Relaxed structures: amorphous Fe53B30Co17

A learned potential made each cell by melting and quenching, and DFT then relaxed it at 0 K.

A cell of the glass, with its volume free (B29Co17Fe52), relaxed in r2SCAN:
98
Lattice="9.8436 0 0 0 9.8436 0 0 0 9.8436" pbc="T T T"
Fe 4.93 1.143 0.129
Fe 2.799 6.711 0.083
Fe 0.811 2.364 0.237
Fe 3.251 2.799 0.204
B 6.377 6.976 0.156
Fe 7.032 9.786 0.188
Co 5.979 4.898 0.264
Fe 9.617 5.655 0.417
Fe 8.398 7.782 0.542
B 7.655 5.834 0.573
Fe 2.664 0.344 1.059
B 5.295 3.161 1.102
Fe 8.474 1.493 1.344
B 1.563 5.867 1.337
Fe 1.007 7.912 1.282
Fe 3.908 4.874 1.381
Fe 7.881 3.991 1.528
B 3.168 8.185 1.602
B 9.023 9.354 1.697
Fe 4.921 7.05 1.893
B 2.002 2.07 2.016
Co 1.853 4.094 2.086
Fe 4.798 9.554 2.087
Fe 6.289 1.676 2.247
Co 7.094 9.011 2.429
Fe 0.734 0.495 2.536
Co 3.987 2.388 2.506
Fe 9.811 2.895 2.692
Fe 0.004 5.854 2.734
Fe 7.241 6.513 2.664
B 2.052 8.793 2.829
Fe 2.519 6.523 3.065
B 7.845 2.63 3.177
Fe 5.78 4.084 3.158
Co 9.474 8.118 3.334
B 3.601 4.206 3.475
B 5.707 7.973 3.631
Fe 8.461 0.624 3.837
Fe 2.855 0.722 3.78
Co 8.16 4.573 3.901
Co 3.719 8.344 3.944
Fe 1.946 2.896 4.093
B 0.48 4.387 4.124
Fe 4.709 6.02 4.148
Fe 5.54 0.303 4.341
B 0.627 1.188 4.463
B 8.678 6.577 4.486
Co 7.386 8.295 4.691
Fe 6.636 2.406 4.754
Fe 0.938 6.258 4.924
Fe 1.368 8.955 4.923
Co 4.158 2.455 5.095
Fe 9.231 2.824 5.184
Co 3.063 4.703 5.339
B 2.965 6.947 5.447
Fe 6.828 6.13 5.462
B 7.416 4.086 5.649
B 1.149 4.073 5.736
Fe 5.111 7.949 5.788
Co 3.74 0.13 6.124
Fe 7.328 0.294 6.145
Fe 1.89 1.63 6.082
Co 9.244 7.905 6.119
Fe 5.304 4.229 6.236
B 5.509 1.379 6.259
Fe 9.113 5.186 6.298
Co 9.543 0.858 6.364
B 4.152 6.059 6.445
B 1.484 7.474 6.483
B 7.016 8.026 6.895
Co 7.223 2.733 7.116
B 7.139 4.892 7.176
Fe 1.836 5.544 7.192
Fe 1.289 9.284 7.394
Fe 0.258 3.286 7.514
Fe 3.312 7.747 7.616
Co 2.593 3.044 7.719
Fe 5.512 9.431 7.713
Fe 5.707 6.497 7.807
Co 4.839 2.32 7.863
B 0.993 1.423 8.106
Fe 8.506 9.07 8.092
B 6.628 1.138 8.237
Fe 8.161 6.538 8.156
B 6.031 4.015 8.278
B 0.072 5.286 8.259
Fe 3.999 4.892 8.369
Fe 3.019 0.604 8.485
Fe 8.707 1.607 8.643
Fe 0.683 7.305 8.57
B 6.78 8.096 8.749
Fe 8.264 4.204 8.87
Fe 1.684 4.603 9.437
B 2.267 8.639 9.385
Co 6.743 2.582 9.641
B 4.732 6.37 9.708
Fe 4.526 8.495 9.662
Fe 0.385 9.773 9.711

A cell of the glass, with its volume free (B31Co17Fe54), relaxed in r2SCAN:
102
Lattice="9.9512 0 0 0 9.9512 0 0 0 9.9512" pbc="T T T"
Fe 3.58 7.08 0.052
B 5.965 0.872 0.256
Fe 1.113 7.077 0.472
Fe 2.485 2.518 0.73
Fe 2.394 9.825 0.669
Fe 5.404 5.408 0.907
Fe 7.154 8.978 0.867
B 9.241 1.771 1.02
B 4.302 3.55 0.978
Fe 4.633 9.101 0.985
Fe 9.584 9.536 1.012
Fe 2.687 5.016 1.145
Co 9.125 5.396 1.103
B 7.232 6.545 1.143
B 7.254 4.511 1.171
B 0.925 1.216 1.45
Fe 7.307 1.456 1.605
Fe 0.523 3.434 1.766
Fe 4.636 1.512 1.865
B 0.913 5.898 2.197
Fe 9.012 7.457 2.326
Co 5.787 3.514 2.404
Fe 2.707 7.321 2.393
B 3.555 3.402 2.572
Co 8.235 3.373 2.557
Co 5.853 7.671 2.613
B 5.935 9.894 2.555
Co 1.252 9.261 2.761
Co 9.504 1.271 2.983
Fe 2.18 1.646 3.024
Fe 4.403 5.635 3.038
Co 7.07 5.567 3.026
Co 3.851 9.497 3.213
Fe 7.924 9.52 3.239
Co 1.941 4.591 3.364
Fe 9.349 5.237 3.6
Co 6.768 1.753 3.808
B 4.207 7.594 3.97
Fe 0.873 6.947 4.11
Fe 4.261 2.012 4.296
Co 0.09 3.162 4.281
B 3.689 4.029 4.268
B 2.485 8.182 4.362
Co 7.931 7.428 4.535
Co 5.718 4.252 4.647
B 0.749 1.324 4.666
Fe 0.034 9.309 4.734
Fe 5.892 9.348 4.67
Fe 2.428 0.226 5.006
Fe 3.052 6.033 5.064
Fe 7.94 3.731 5.241
B 1.022 4.854 5.174
Fe 5.643 6.712 5.206
B 7.438 5.641 5.341
Fe 8.605 1.478 5.411
Fe 2.131 2.954 5.372
B 7.979 9.276 5.385
Co 9.49 5.904 5.93
Fe 3.911 8.444 5.896
Fe 5.998 2.237 5.982
B 9.072 7.941 6.094
B 7.003 0.348 6.361
Fe 4.018 3.914 6.353
Fe 1.364 7.856 6.424
Fe 3.871 1.122 6.75
Fe 1.045 1.161 6.79
B 5.479 9.5 6.763
Fe 0.025 3.566 6.935
B 2.407 9.555 7
Fe 6.046 4.786 7.095
Fe 1.933 5.124 7.092
Co 7.549 6.796 7.095
Fe 9.084 9.833 7.121
B 8.248 4.855 7.152
B 5.588 7.721 7.152
Fe 3.953 6.416 7.498
B 9.172 1.856 7.722
Co 7.523 2.998 7.66
B 5.03 2.834 7.823
B 9.219 7.932 7.822
Co 2.445 2.713 7.939
Fe 7.151 8.887 8.016
Fe 5.994 1.045 8.053
B 2.087 7.171 8.319
Fe 0.013 6.018 8.354
Fe 3.893 8.936 8.358
B 2.405 0.639 8.456
Fe 1.101 8.898 8.683
B 5.335 5.546 8.842
Fe 3.849 4.239 9.006
B 2.291 5.702 9.118
B 8.974 9.23 9.051
Fe 7.396 5.301 9.159
Fe 8.027 1.048 9.306
Fe 0.597 1.493 9.293
Fe 1.081 4.091 9.344
B 5.705 9.417 9.299
Fe 4.104 1.502 9.365
Fe 5.973 7.338 9.411
Fe 8.706 3.375 9.733
Fe 8.57 7.381 9.695
Fe 6.093 3.03 9.779

A cell of the glass, with its volume free (B29Co17Fe52), relaxed in r2SCAN:
98
Lattice="9.8337 0 0 0 9.8337 0 0 0 9.8337" pbc="T T T"
Fe 0.89 1.585 0.088
B 3.532 5.723 0.109
Co 3.419 1.784 0.256
Fe 7.215 3.037 0.43
B 0.843 7.21 0.405
B 5.109 2.851 0.75
Fe 9.51 3.711 0.819
Fe 1.606 5.214 0.794
Fe 8.684 7.911 0.784
B 6.836 8.984 0.81
Fe 8.515 0.733 0.912
Fe 2.953 7.592 0.889
Fe 7.513 5.483 1.028
Fe 0.957 9.239 0.997
B 3.411 9.735 1.023
Fe 6.046 1.062 1.215
Co 3.762 4.118 1.313
B 9.557 5.895 1.424
Fe 5.03 6.256 1.374
B 6.819 7.447 1.699
B 2.056 0.977 1.83
Fe 5.065 8.727 2.027
Fe 1.868 3.016 2.056
Fe 5.927 3.743 2.402
Co 1.015 7.148 2.454
Fe 4.074 1.435 2.628
Co 9.828 1.722 2.641
B 0.565 4.836 2.599
Co 7.457 9.175 2.747
Co 2.581 9.034 2.755
Fe 2.536 5.474 3.015
Fe 8.562 6.904 3.038
Fe 7.461 1.967 3.092
B 4.571 5.111 3.153
Fe 8.405 4.344 3.341
Fe 6.392 6.155 3.289
Fe 0.056 9.231 3.263
B 5.891 0.357 3.354
Co 4.212 7.199 3.618
Fe 3.578 3.387 3.97
Fe 1.845 1.074 4.076
Fe 1.036 3.452 4.27
B 9.067 2.554 4.442
Fe 4.12 9.518 4.392
B 8.304 8.426 4.52
Fe 0.553 5.654 4.57
Fe 5.736 1.885 4.71
B 9.739 7.504 4.731
Co 2.014 7.774 4.723
Fe 6.029 4.276 4.842
Co 6.275 8.529 4.832
Fe 8.337 0.621 4.917
B 3.717 1.599 5.042
Fe 3.591 5.447 5.132
B 5.59 6.472 5.163
B 7.556 2.715 5.285
Fe 7.82 6.303 5.311
B 2.335 2.508 5.699
Fe 0.373 9.209 5.834
Fe 8.939 4.18 6.068
Fe 4.208 7.731 6.082
Fe 2.547 0.421 6.34
Fe 0.291 1.986 6.261
Co 4.204 3.107 6.434
Co 1.858 4.427 6.42
Co 4.926 0.524 6.488
B 6.202 7.184 6.689
Fe 8.019 8.345 6.685
Fe 0.079 6.554 6.822
Fe 7.064 1.043 6.905
Fe 5.159 5.324 6.95
B 3.039 6.101 6.973
Fe 2.109 8.083 7.127
B 9.033 0.323 7.235
Fe 6.951 3.401 7.329
B 5.768 8.676 7.431
B 3.93 9.066 7.631
B 0.874 0.508 7.761
Fe 7.462 5.753 7.756
Co 2.169 2.239 7.889
B 3.769 1.023 8.069
Co 0.58 3.988 8.364
Fe 8.856 2.13 8.484
Fe 5.086 2.497 8.539
Co 3.3 4.374 8.472
B 8.384 7.434 8.502
Fe 1.862 6.351 8.621
Fe 4.206 7.119 8.553
Co 0.198 8.536 8.556
Fe 7.66 9.471 8.774
B 8.297 4.233 8.911
B 6.849 1.511 8.985
Fe 2.467 9.586 8.969
Co 9.391 5.946 9.244
Fe 5.149 9.682 9.212
Fe 6.459 7.364 9.314
Fe 5.594 4.757 9.418
B 2.026 3.337 9.777

A cell of the glass, with its volume free (B31Co17Fe54), relaxed in r2SCAN:
102
Lattice="9.9467 0 0 0 9.9467 0 0 0 9.9467" pbc="T T T"
Fe 9.75 3.384 0.143
Fe 7.017 3.549 0.249
Fe 1.165 5.596 0.203
Fe 4.368 2.789 0.342
Co 3.816 5.685 0.431
Fe 7.574 7.801 0.369
B 5.351 4.571 0.519
Co 8.04 1.416 0.56
B 6.086 1.511 0.621
Fe 8.535 5.442 0.787
Fe 4.653 8.033 0.799
B 2.581 1.439 0.949
B 1.154 7.887 0.927
Fe 9.498 9.281 1.178
Fe 4.454 0.704 1.403
Fe 0.552 1.574 1.429
B 9.615 7.06 1.45
Fe 2.489 3.729 1.506
Co 6.324 6.033 1.562
Co 6.761 9.644 1.751
Fe 2.353 6.665 2.129
Fe 2.424 9.329 2.084
Fe 0.487 4.545 2.35
B 4.531 6.424 2.367
B 4.04 2.444 2.506
Fe 8.447 3.067 2.463
Co 4.864 4.303 2.504
B 6.874 4.362 2.535
B 5.912 7.783 2.57
B 5.013 9.265 2.573
Fe 6.238 2.109 2.826
Fe 8.018 7.894 2.883
Fe 8.527 0.585 3.026
Fe 2.241 1.612 3.117
Fe 0.488 8.155 3.107
Fe 8.472 5.618 3.151
B 0.646 0.284 3.316
B 0.168 2.204 3.41
Fe 4.041 8.001 3.703
Fe 4.258 0.717 3.884
Fe 6.131 6.133 4.02
Fe 3.466 5.664 4.064
B 2.179 7.469 4.147
Fe 1.804 3.591 4.327
Fe 6.334 9.349 4.292
Fe 0.922 5.85 4.369
Fe 4.241 3.075 4.6
Co 9.417 3.803 4.63
B 9.182 7.163 4.567
Fe 6.844 3.896 4.678
Co 2.227 9.424 4.915
Fe 9.347 9.29 5.047
B 8.305 5.695 5.146
Fe 0.667 1.455 5.209
B 2.633 1.688 5.161
Fe 8.286 1.777 5.167
B 0.807 7.797 5.216
B 4.401 9.286 5.407
Co 7.457 7.757 5.541
Fe 6.062 1.497 5.689
Co 5.004 7.341 5.704
B 2.572 4.954 5.782
B 7.581 9.835 6.002
Fe 4.637 4.956 6.124
Co 2.29 6.888 6.287
B 8.531 4.487 6.369
Fe 3.96 1.069 6.473
Fe 0.697 4.818 6.508
Co 2.558 3.158 6.65
B 4.82 2.929 6.749
Fe 9.411 6.827 6.684
B 9.45 0.585 6.765
Co 6.862 5.779 6.759
Fe 5.803 9.245 7.021
Fe 9.717 2.764 7.247
Fe 0.802 8.756 7.232
Fe 3.325 8.806 7.169
Fe 7.008 3.42 7.289
Fe 1.774 0.979 7.355
Fe 7.658 1.108 7.706
Co 8.213 8.761 7.751
Fe 4.621 6.717 7.886
B 1.015 6.296 8.032
Fe 2.735 5.164 8.113
B 3.669 2.376 8.152
Fe 5.595 1.779 8.414
Fe 4.882 4.202 8.413
Co 8.816 4.936 8.377
B 8.019 6.843 8.38
B 0.867 4.289 8.474
B 6.394 7.76 8.454
B 4.673 8.551 8.732
B 8.324 2.719 8.825
Fe 9.765 0.896 8.876
Fe 3.692 0.413 9.107
Fe 6.455 5.781 9.155
Co 9.828 7.471 9.232
Fe 2.565 7.606 9.157
Fe 1.946 2.596 9.259
Co 6.24 9.692 9.408
B 8.244 9.622 9.559
Co 1.562 9.719 9.756
